Relaxed structures from a DFT study of a Si dangling bond (backed by two Si and one O) near the interface of Al2O3 on Si(001)

They can include metastable forms and reference structures, such as a clean host or a free molecule. Learned potentials proposed many of the starting structures, and made any amorphous part.

A reaction's end (Al54FH4O93Si104, net moment 1 μB), relaxed in r2SCAN:
256
Lattice="10.8885 0 0 0 10.8885 0 0.0498 0.3116 31.9149" pbc="T T T"
O 1.45 4.237 0.029
O 4.028 7.083 0.104
Si 8.365 2.573 0.545
Si 0.237 5.289 0.524
Si 5.102 5.913 0.531
Si 6.001 10.422 0.488
Si 7.73 8.752 0.631
Si 10.691 0.431 0.676
Si 2.559 3.179 0.689
Si 3.039 8.247 0.712
Si 6.862 1.327 1.835
Si 1.379 6.953 1.804
Si 6.801 6.964 1.836
Si 9.563 4.156 1.869
Si 9.488 9.684 1.873
Si 1.427 1.54 1.951
Si 4.1 4.33 1.978
Si 4.31 9.67 1.996
Si 5.508 2.824 3.144
Si 2.836 0.144 3.226
Si 8.201 5.578 3.156
Si 0.026 8.302 3.167
Si 8.2 0.122 3.341
Si 10.89 2.844 3.317
Si 2.701 5.647 3.307
Si 5.537 8.257 3.369
Si 6.853 4.199 4.532
Si 1.412 9.66 4.542
Si 4.149 1.524 4.594
Si 1.376 4.235 4.639
Si 9.551 6.944 4.558
Si 9.56 1.486 4.675
Si 4.101 6.944 4.667
Si 6.875 9.629 4.704
Si 5.488 5.539 5.935
Si 0.065 0.109 5.955
Si 5.481 0.143 5.985
Si 2.763 2.86 5.962
Si 8.186 2.874 5.971
Si 0.012 5.598 5.969
Si 2.74 8.322 5.973
Si 8.238 8.267 6.011
Si 1.405 1.481 7.325
Si 6.844 1.503 7.348
Si 4.131 4.209 7.315
Si 9.55 4.227 7.335
Si 6.838 6.895 7.325
Si 1.391 6.952 7.335
Si 4.103 9.666 7.338
Si 9.603 9.652 7.335
Si 2.743 0.121 8.706
Si 8.23 0.127 8.683
Si 0.024 2.841 8.678
Si 5.471 2.863 8.693
Si 2.776 5.575 8.666
Si 8.197 5.566 8.71
Si 0.048 8.309 8.708
Si 5.471 8.274 8.671
Si 4.117 1.483 10.03
Si 1.407 4.209 10.008
Si 9.561 6.958 10.043
Si 6.863 9.626 10.011
Si 9.563 1.487 10.086
Si 6.839 4.203 10.068
Si 4.121 6.921 10.066
Si 1.384 9.657 10.097
Si 5.516 0.121 11.334
Si 0.047 5.586 11.345
Si 2.738 2.827 11.371
Si 8.164 2.829 11.445
Si 5.522 5.59 11.437
Si 2.741 8.268 11.429
Si 8.204 8.297 11.429
Si 0.017 0.12 11.481
Si 4.142 4.159 12.686
Si 9.539 4.28 12.688
Si 4.171 9.661 12.672
Si 6.811 1.42 12.811
Si 1.395 1.512 12.804
Si 1.347 6.909 12.788
Si 6.886 6.953 12.847
Si 9.499 9.66 12.858
Si 2.785 5.485 14.005
Si 5.425 2.794 14.114
Si 10.827 2.929 14.055
Si 5.518 8.401 14.112
Si 2.849 10.982 14.053
Si 8.283 5.579 14.202
Si 10.836 8.251 14.191
Si 8.131 11.004 14.295
Si 4.094 6.966 15.228
Si 7.071 3.913 15.282
Si 1.413 4.18 15.378
Si 1.415 9.671 15.351
Si 9.502 1.63 15.523
Si 4.091 1.458 15.564
Si 9.542 6.915 15.733
Si 6.735 9.648 15.748
Si 0.468 0.592 16.422
Si 2.157 2.281 16.58
Si 2.649 8.168 16.612
Si 0.507 5.813 16.771
Si 5.235 6.136 17.044
Si 5.585 0.431 17.11
Si 7.989 2.689 17.054
F 5.317 4.524 17.062
Si 7.861 8.02 17.083
O 1.554 7.039 17.162
O 6.71 6.808 17.342
O 6.967 1.374 17.521
H 0.137 0.302 17.846
O 3.596 8.761 17.778
O 2.204 2.369 18.241
O 0.446 5.05 18.218
H 4.303 6.319 18.164
O 8.422 8.696 18.439
O 8.28 3.368 18.465
O 5.194 0.384 18.75
Al 1.616 0.872 19.288
Al 1.076 3.642 19.26
O 1.517 10.048 19.282
Al 7.026 0.907 19.422
Al 3.765 8.288 19.443
O 8.788 0.616 19.59
O 2.52 4.684 19.6
O 0.342 2.069 19.676
O 5.497 7.69 19.653
O 5.452 4.776 19.809
Al 1.19 6.066 19.757
O 7.961 5.643 19.878
Al 8.642 9.636 19.948
O 2.28 7.494 19.993
Al 7.639 3.806 20.138
Al 6.312 6.213 20.089
O 10.722 7.228 20.102
O 6.583 2.324 20.315
Al 4.428 0.238 20.431
Al 0.883 8.801 20.357
O 6.922 10.208 20.368
O 2.889 1.083 20.517
Al 9.833 1.613 20.624
Al 3.942 4.464 20.562
O 0.297 4.7 20.584
Al 9.158 6.654 20.729
O 4.274 9.431 20.71
O 10.184 9.644 20.798
Al 6.02 8.776 21.009
O 8.102 8.126 21.114
O 9.075 3.147 21.155
O 4.157 3.067 21.617
O 6.137 6.628 21.831
O 5.228 0.756 21.939
O 10.624 0.947 22.04
O 3.436 5.522 22.003
Al 2.832 1.941 22.066
Al 5.864 2.523 22.071
O 6.942 4.08 22.059
O 1.395 9.23 22.113
Al 10.467 4.454 22.157
O 9.115 5.708 22.255
O 1.539 3.143 22.375
Al 10.657 10.051 22.514
Al 4.672 6.483 22.777
O 6.223 9.162 22.766
O 7.381 1.69 22.907
Al 8.227 8.46 22.911
Al 6.683 10.955 22.922
Al 8.342 3.139 22.966
Al 2.201 4.668 22.973
O 0.748 5.627 23.063
Al 7.235 5.592 23.118
O 10.017 8.322 23.186
O 2.192 0.922 23.337
O 3.997 7.982 23.274
O 8.367 10.235 23.264
O 10.086 3.185 23.444
Al 2.443 8.788 23.415
Al 0.442 1.824 23.509
O 5.302 2.746 23.97
O 5.501 5.587 24.016
Al 10.919 7.005 23.955
O 7.676 7.164 23.978
O 10.771 10.836 24.244
O 7.966 4.357 24.315
Al 4.994 9.201 24.293
O 3.008 4.14 24.426
O 5.754 10.849 24.517
O 1.479 7.86 24.581
Al 4.765 4.217 24.72
O 3.218 9.785 24.723
Al 9.156 10.503 24.846
Al 2.158 0.464 25.091
Al 5.085 1.441 25.097
O 1.05 2.075 25.298
O 10.263 6.171 25.363
Al 8.881 5.075 25.599
O 3.458 1.595 25.712
Al 7.413 7.695 25.664
O 5.722 8.305 25.657
O 8.569 9.066 25.709
Al 2.322 3.182 25.856
O 8.582 0.632 26.193
Al 2.01 8.452 26.206
O 1.446 10.235 26.437
O 4.495 4.353 26.496
O 1.856 4.931 26.539
O 7.729 6.106 26.453
O 5.888 2.036 26.568
O 9.882 4.235 26.817
O 3.479 7.448 26.764
Al 0.291 5.754 26.919
Al 3.392 5.714 27.068
Al 7.368 1.386 27.177
O 0.811 7.532 27.189
Al 5.191 8.118 27.422
Al 8.241 9.765 27.373
O 2.732 2.908 27.744
Al 4.73 2.874 27.681
O 7.267 8.297 27.686
Al 0.418 10.87 27.744
Al 9.685 2.987 27.997
O 9.949 9.731 27.97
O 7.973 2.66 28.181
Al 7.624 6.596 28.179
O 7.059 10.9 28.213
O 10.627 1.527 28.338
O 5.665 6.555 28.272
O 4.687 9.436 28.38
O 9.449 6.889 28.532
Al 10.652 8.138 28.491
O 0.529 5.232 28.686
O 4.434 1.362 28.772
Al 2.705 1.547 28.949
Al 1.915 4.199 28.896
O 3.322 5.29 28.852
O 1.806 10.942 28.934
O 5.607 3.784 28.957
Al 5.46 10.764 29.116
O 7.967 5.232 29.302
Al 5.009 5.407 29.418
Al 7.288 3.644 29.533
Al 9.822 5.413 29.62
O 9.915 3.52 29.688
O 1.651 2.691 29.906
O 0.576 8.576 29.897
Al 10.854 2.075 30.184
Al 1.411 9.941 30.376
O 5.706 10.92 30.836
O 0.395 0.425 31.028
O 5.532 5.55 31.037
O 7.534 3.156 31.152
O 10.295 6.019 31.17
H 8.196 8.683 31.16
H 3.432 2.868 31.53
O 2.631 9.617 31.502
O 9.783 1.978 31.879

A reaction's end (Al54FH4O93Si104, net moment 1 μB), relaxed in r2SCAN:
256
Lattice="10.8885 0 0 0 10.8885 0 0.0498 0.3116 31.9149" pbc="T T T"
O 1.465 4.253 0.011
O 4.044 7.095 0.097
Si 8.37 2.576 0.547
Si 0.243 5.295 0.515
Si 5.113 5.921 0.524
Si 6.006 10.431 0.492
Si 7.741 8.767 0.633
Si 10.698 0.432 0.682
Si 2.571 3.195 0.682
Si 3.048 8.256 0.7
Si 6.869 1.338 1.841
Si 1.389 6.964 1.796
Si 6.813 6.974 1.831
Si 1.439 1.553 1.944
Si 9.574 4.163 1.867
Si 9.497 9.695 1.884
Si 4.112 4.344 1.976
Si 4.314 9.679 1.993
Si 5.523 2.845 3.149
Si 2.85 0.162 3.226
Si 8.217 5.593 3.154
Si 0.045 8.316 3.168
Si 8.214 0.14 3.347
Si 0.018 2.858 3.315
Si 2.716 5.666 3.304
Si 5.55 8.271 3.365
Si 6.869 4.222 4.539
Si 1.428 9.679 4.545
Si 4.165 1.543 4.594
Si 1.394 4.253 4.637
Si 9.569 6.961 4.557
Si 9.578 1.505 4.679
Si 4.116 6.963 4.669
Si 6.889 9.645 4.703
Si 5.507 5.567 5.946
Si 0.085 0.132 5.961
Si 5.502 0.165 5.986
Si 2.783 2.883 5.962
Si 8.208 2.897 5.976
Si 0.034 5.619 5.968
Si 2.762 8.345 5.978
Si 8.259 8.289 6.009
Si 1.428 1.507 7.329
Si 4.149 4.231 7.322
Si 9.575 4.253 7.338
Si 6.863 6.929 7.334
Si 1.412 6.972 7.337
Si 4.127 9.692 7.342
Si 9.622 9.674 7.339
Si 6.865 1.526 7.351
Si 2.773 0.151 8.709
Si 8.252 0.153 8.688
Si 0.053 2.872 8.684
Si 5.495 2.888 8.698
Si 2.797 5.6 8.676
Si 8.226 5.597 8.712
Si 0.072 8.332 8.711
Si 5.502 8.315 8.684
Si 4.141 1.514 10.043
Si 1.428 4.238 10.029
Si 6.885 9.676 10.041
Si 9.588 1.517 10.082
Si 6.866 4.237 10.065
Si 4.156 6.948 10.063
Si 9.586 6.987 10.054
Si 1.415 9.684 10.091
Si 5.542 0.181 11.377
Si 2.771 2.859 11.391
Si 8.195 2.868 11.437
Si 0.072 5.621 11.369
Si 5.554 5.619 11.441
Si 2.788 8.305 11.418
Si 8.224 8.323 11.441
Si 0.049 0.151 11.467
Si 4.193 4.184 12.705
Si 9.562 4.3 12.703
Si 4.206 9.683 12.69
Si 1.427 1.524 12.806
Si 6.846 1.503 12.844
Si 1.415 6.942 12.78
Si 9.538 9.694 12.839
Si 6.916 6.967 12.864
Si 10.861 2.946 14.047
Si 2.853 5.528 14.017
Si 10.907 8.295 14.144
Si 5.542 8.409 14.134
Si 2.885 11.006 14.067
Si 5.475 2.88 14.198
Si 8.289 5.572 14.231
Si 8.166 0.156 14.266
Si 1.455 4.204 15.349
Si 4.17 6.951 15.32
Si 1.459 9.683 15.362
Si 9.522 1.655 15.509
Si 4.107 1.492 15.577
Si 6.869 4.201 15.579
Si 9.619 6.974 15.65
Si 6.774 9.714 15.717
Si 0.487 0.617 16.404
Si 2.166 2.315 16.577
Si 2.676 8.148 16.628
Si 0.519 5.829 16.72
Si 5.767 5.927 16.686
Si 8.031 8.164 17.001
Si 5.602 0.467 17.11
Si 8.002 2.703 17.058
O 1.569 7.031 17.177
O 6.92 6.962 17.285
O 7.016 1.357 17.528
H 0.158 0.347 17.836
F 4.916 3.25 17.844
O 3.584 8.745 17.811
O 2.109 2.401 18.238
O 0.393 5.058 18.158
O 8.573 8.805 18.371
O 8.406 3.304 18.486
H 5.085 3.905 18.578
O 5.206 0.384 18.753
Al 0.944 3.657 19.242
Al 1.585 0.886 19.267
O 1.486 10.06 19.291
Al 7.018 0.884 19.419
Al 3.723 8.268 19.459
O 8.778 0.603 19.633
O 5.432 7.617 19.614
O 0.317 2.06 19.733
O 2.369 4.689 19.662
O 5.216 4.789 19.7
Al 1.101 6.089 19.708
O 7.893 5.55 19.86
Al 8.658 9.615 19.936
Al 6.238 6.13 20.026
O 2.231 7.488 20.004
O 10.666 7.266 20.06
Al 7.783 3.722 20.155
O 6.606 2.345 20.283
O 6.928 10.148 20.323
Al 4.393 0.233 20.416
Al 0.852 8.808 20.357
O 2.852 1.081 20.519
O 0.064 4.775 20.493
Al 3.789 4.467 20.613
Al 9.84 1.535 20.678
Al 9.161 6.538 20.698
O 4.27 9.417 20.695
O 10.168 9.651 20.831
Al 6.01 8.732 20.947
O 8.103 8.053 21.066
O 9.121 3.082 21.227
O 4.111 3.057 21.624
O 6.113 6.552 21.778
O 5.265 0.742 21.878
Al 2.691 2.012 22.022
Al 5.852 2.511 22.044
O 6.94 4.042 22.041
O 3.409 5.545 22.031
O 10.608 0.91 22.109
O 1.377 9.227 22.131
O 1.47 3.306 22.202
Al 10.518 4.366 22.153
O 9.086 5.635 22.256
Al 10.626 10.01 22.543
O 6.209 9.125 22.716
Al 4.684 6.471 22.777
O 7.386 1.659 22.898
Al 8.21 8.41 22.856
Al 6.682 10.926 22.872
Al 8.343 3.109 22.997
Al 2.174 4.709 22.996
O 0.717 5.645 23.052
Al 7.244 5.55 23.083
O 9.997 8.299 23.197
O 8.35 10.186 23.236
O 3.992 7.953 23.287
O 2.098 1.057 23.368
Al 2.442 8.768 23.409
O 10.092 3.137 23.52
Al 0.317 1.695 23.665
O 7.644 7.136 23.944
O 5.305 2.726 23.95
O 5.49 5.553 24.008
Al 10.906 6.999 23.97
O 7.948 4.328 24.319
Al 4.995 9.197 24.255
O 10.704 10.812 24.295
O 2.97 4.074 24.406
O 5.777 10.832 24.484
O 1.477 7.859 24.595
O 3.241 9.855 24.604
Al 4.737 4.184 24.7
Al 9.079 10.455 24.845
Al 2.208 0.458 25.101
Al 5.11 1.423 25.077
O 1.025 2.006 25.418
O 10.251 6.151 25.367
Al 8.868 5.053 25.595
Al 7.377 7.659 25.63
O 5.698 8.297 25.642
O 3.482 1.593 25.712
O 8.528 9.022 25.711
Al 2.308 3.158 25.881
O 8.539 0.593 26.189
Al 1.97 8.398 26.244
O 7.712 6.09 26.44
O 1.484 10.191 26.426
O 4.466 4.322 26.478
O 1.846 4.92 26.519
O 5.888 2.017 26.563
O 9.865 4.215 26.818
O 3.458 7.43 26.764
Al 0.275 5.717 26.922
Al 3.383 5.691 27.072
Al 7.353 1.359 27.192
O 0.779 7.493 27.207
Al 5.184 8.104 27.42
Al 8.217 9.733 27.375
Al 4.715 2.845 27.67
O 7.231 8.276 27.7
Al 0.418 10.858 27.71
O 2.719 2.895 27.757
O 9.944 9.712 27.937
Al 9.675 2.965 28
O 7.964 2.635 28.187
O 5.636 6.52 28.245
Al 7.605 6.574 28.169
O 7.046 10.874 28.225
O 10.609 1.501 28.338
O 4.671 9.415 28.383
O 9.424 6.873 28.537
Al 10.624 8.123 28.499
O 0.517 5.202 28.684
O 4.421 1.337 28.765
Al 1.904 4.179 28.932
O 3.306 5.271 28.857
O 1.79 10.925 28.92
Al 2.693 1.527 28.955
O 5.59 3.761 28.951
Al 5.444 10.741 29.125
O 7.95 5.207 29.289
Al 4.996 5.386 29.415
Al 7.271 3.622 29.533
Al 9.804 5.393 29.62
O 9.906 3.501 29.687
O 1.639 2.664 29.919
O 0.552 8.567 29.899
Al 10.837 2.051 30.185
Al 1.397 9.93 30.37
O 5.702 10.92 30.839
O 0.388 0.41 31.031
O 5.532 5.551 31.027
O 7.534 3.153 31.155
O 10.293 6.009 31.161
H 8.212 8.706 31.162
H 3.445 2.892 31.518
O 2.636 9.613 31.478
O 9.785 1.975 31.88

A reaction's end (Al54FH4O93Si104, net moment 1 μB), relaxed in r2SCAN:
256
Lattice="10.8885 0 0 0 10.8885 0 0.0498 0.3116 31.9149" pbc="T T T"
O 1.452 4.254 0.032
O 4.035 7.105 0.106
Si 8.371 2.587 0.547
Si 0.238 5.305 0.522
Si 5.105 5.931 0.531
Si 6.005 10.44 0.492
Si 7.735 8.774 0.636
Si 10.696 0.445 0.681
Si 2.564 3.2 0.691
Si 3.044 8.266 0.714
Si 6.863 1.35 1.838
Si 1.38 6.975 1.801
Si 6.803 6.986 1.836
Si 9.564 4.178 1.869
Si 9.49 9.707 1.882
Si 1.431 1.562 1.952
Si 4.101 4.355 1.98
Si 4.311 9.694 1.998
Si 5.513 2.854 3.146
Si 2.84 0.172 3.229
Si 8.204 5.604 3.157
Si 0.032 8.327 3.169
Si 8.203 0.151 3.344
Si 0.006 2.87 3.315
Si 2.704 5.676 3.306
Si 5.542 8.284 3.369
Si 6.852 4.234 4.537
Si 1.413 9.692 4.544
Si 4.152 1.557 4.593
Si 1.378 4.266 4.637
Si 9.554 6.974 4.558
Si 9.561 1.518 4.675
Si 4.101 6.978 4.666
Si 6.877 9.66 4.704
Si 5.487 5.581 5.939
Si 0.066 0.144 5.956
Si 5.484 0.178 5.983
Si 2.766 2.897 5.96
Si 8.189 2.91 5.972
Si 0.017 5.632 5.968
Si 8.243 8.302 6.009
Si 2.745 8.358 5.974
Si 1.407 1.519 7.322
Si 6.843 1.542 7.345
Si 4.124 4.255 7.317
Si 9.553 4.266 7.333
Si 6.84 6.941 7.327
Si 1.393 6.99 7.333
Si 4.107 9.706 7.337
Si 9.603 9.69 7.336
Si 2.747 0.162 8.701
Si 8.228 0.168 8.681
Si 0.03 2.883 8.675
Si 5.471 2.912 8.683
Si 2.77 5.622 8.677
Si 8.201 5.611 8.705
Si 0.052 8.348 8.705
Si 5.479 8.326 8.675
Si 4.11 1.542 10.016
Si 1.393 4.257 10.019
Si 9.56 7.005 10.04
Si 6.861 9.685 10.027
Si 9.565 1.529 10.075
Si 6.839 4.252 10.059
Si 4.129 6.973 10.065
Si 1.389 9.699 10.092
Si 5.51 0.206 11.332
Si 2.735 2.876 11.37
Si 8.171 2.881 11.427
Si 0.028 5.634 11.361
Si 5.529 5.639 11.431
Si 2.754 8.325 11.43
Si 8.211 8.343 11.432
Si 10.904 0.159 11.468
Si 4.154 4.202 12.675
Si 9.512 4.325 12.708
Si 4.164 9.762 12.671
Si 6.827 1.488 12.803
Si 1.374 1.564 12.79
Si 1.365 6.947 12.776
Si 6.896 6.995 12.847
Si 9.517 9.699 12.858
Si 2.81 0.174 14.05
Si 10.81 2.968 14.049
Si 2.802 5.524 13.997
Si 5.475 2.887 14.111
Si 5.524 8.48 14.062
Si 8.256 5.601 14.247
Si 10.877 8.29 14.174
Si 8.127 0.161 14.269
Si 4.128 7.034 15.179
Si 1.426 4.18 15.361
Si 1.442 9.701 15.364
Si 9.468 1.677 15.511
Si 6.816 4.195 15.547
Si 9.6 6.954 15.702
Si 6.746 9.693 15.715
Si 4.223 1.798 15.813
Si 0.37 0.557 16.436
Si 2.042 2.231 16.575
Si 5.656 5.964 16.55
Si 2.682 8.158 16.61
H 4.509 2.951 16.81
Si 0.532 5.808 16.768
Si 7.957 8.107 17.03
Si 5.609 0.436 17.128
Si 7.94 2.721 17.071
O 1.583 7.03 17.131
O 6.812 6.907 17.252
O 7.012 1.34 17.545
F 4.63 5.535 17.709
O 3.615 8.715 17.791
H 0.036 0.259 17.855
O 2.149 2.324 18.23
O 0.478 5.043 18.217
O 8.485 8.744 18.413
O 8.261 3.356 18.495
O 5.217 0.35 18.765
Al 1.609 0.837 19.312
Al 1.073 3.609 19.27
O 1.499 10.016 19.268
Al 7.036 0.86 19.442
Al 3.766 8.242 19.446
O 8.794 0.589 19.628
O 2.526 4.626 19.632
O 5.468 7.606 19.597
O 0.342 2.038 19.709
Al 1.193 6.028 19.771
O 5.526 4.638 19.891
O 7.951 5.619 19.87
Al 6.29 6.151 20.04
O 2.278 7.457 19.993
Al 8.657 9.617 19.959
O 10.721 7.193 20.106
Al 7.581 3.78 20.169
O 6.591 2.257 20.356
Al 0.88 8.767 20.357
O 6.921 10.147 20.364
Al 4.451 11.069 20.444
O 2.904 1.029 20.519
Al 3.961 4.395 20.573
O 0.284 4.666 20.581
Al 9.826 1.597 20.652
Al 9.152 6.618 20.72
O 4.297 9.369 20.713
O 10.193 9.611 20.812
Al 6.041 8.682 21.002
O 8.108 8.094 21.106
O 9.065 3.129 21.177
O 4.155 3.01 21.643
O 6.125 6.625 21.79
O 5.229 0.704 21.96
O 3.447 5.477 21.998
O 10.622 0.916 22.058
Al 2.829 1.89 22.07
Al 5.864 2.474 22.098
O 6.94 4.041 22.087
O 1.405 9.2 22.112
Al 10.45 4.419 22.154
O 9.105 5.681 22.253
O 1.541 3.099 22.379
Al 10.665 10.019 22.524
Al 4.675 6.454 22.761
O 6.235 9.118 22.766
O 7.384 1.649 22.934
Al 8.235 8.428 22.906
Al 6.688 10.909 22.928
Al 8.34 3.103 22.988
Al 2.202 4.629 22.965
O 0.748 5.591 23.053
Al 7.245 5.561 23.118
O 10.024 8.289 23.187
O 2.192 0.878 23.344
O 4 7.948 23.276
O 8.376 10.2 23.264
Al 2.448 8.758 23.417
Al 0.444 1.796 23.519
O 10.088 3.156 23.456
O 5.309 2.715 23.983
O 5.51 5.56 23.996
Al 0.042 6.973 23.95
O 7.679 7.134 23.974
O 7.971 4.333 24.329
Al 5.001 9.163 24.292
O 10.776 10.802 24.256
O 3.012 4.117 24.426
O 5.759 10.811 24.526
O 1.486 7.829 24.581
Al 4.771 4.194 24.715
O 3.222 9.747 24.734
Al 9.159 10.474 24.849
Al 2.164 0.434 25.098
Al 5.093 1.407 25.106
O 1.057 2.048 25.304
O 10.273 6.148 25.361
Al 8.89 5.057 25.604
O 3.463 1.565 25.713
Al 7.419 7.67 25.66
O 5.729 8.273 25.659
O 8.573 9.039 25.713
Al 2.33 3.156 25.856
O 8.583 0.604 26.195
Al 2.021 8.434 26.203
O 1.454 10.214 26.444
O 4.508 4.336 26.492
O 1.866 4.91 26.547
O 7.739 6.09 26.457
O 5.893 2.011 26.575
O 9.893 4.22 26.821
O 3.487 7.431 26.766
Al 0.302 5.741 26.918
Al 3.406 5.697 27.066
Al 7.376 1.367 27.182
O 0.818 7.517 27.189
Al 5.2 8.104 27.426
Al 8.246 9.747 27.375
O 2.743 2.891 27.741
Al 4.74 2.859 27.683
O 7.267 8.285 27.693
Al 0.423 10.859 27.744
Al 9.69 2.975 27.999
O 9.955 9.719 27.97
O 7.979 2.648 28.179
Al 7.63 6.586 28.181
O 7.069 10.885 28.222
O 10.631 1.517 28.34
O 5.671 6.538 28.271
O 4.695 9.423 28.382
O 9.454 6.883 28.534
Al 10.662 8.126 28.491
O 0.534 5.225 28.687
O 4.441 1.35 28.777
Al 1.922 4.19 28.883
O 3.331 5.275 28.85
O 1.808 10.937 28.937
Al 2.712 1.537 28.952
O 5.614 3.772 28.962
Al 5.466 10.752 29.119
O 7.974 5.222 29.302
Al 5.015 5.396 29.421
Al 7.297 3.634 29.53
Al 9.827 5.407 29.619
O 9.919 3.513 29.688
O 1.658 2.688 29.903
O 0.582 8.571 29.898
Al 10.861 2.072 30.183
Al 1.409 9.941 30.379
O 5.711 10.923 30.838
O 0.394 0.427 31.033
O 5.532 5.559 31.04
O 7.54 3.158 31.153
O 10.295 6.023 31.167
H 8.205 8.71 31.166
H 3.438 2.89 31.531
O 2.635 9.635 31.503
O 9.79 1.991 31.886
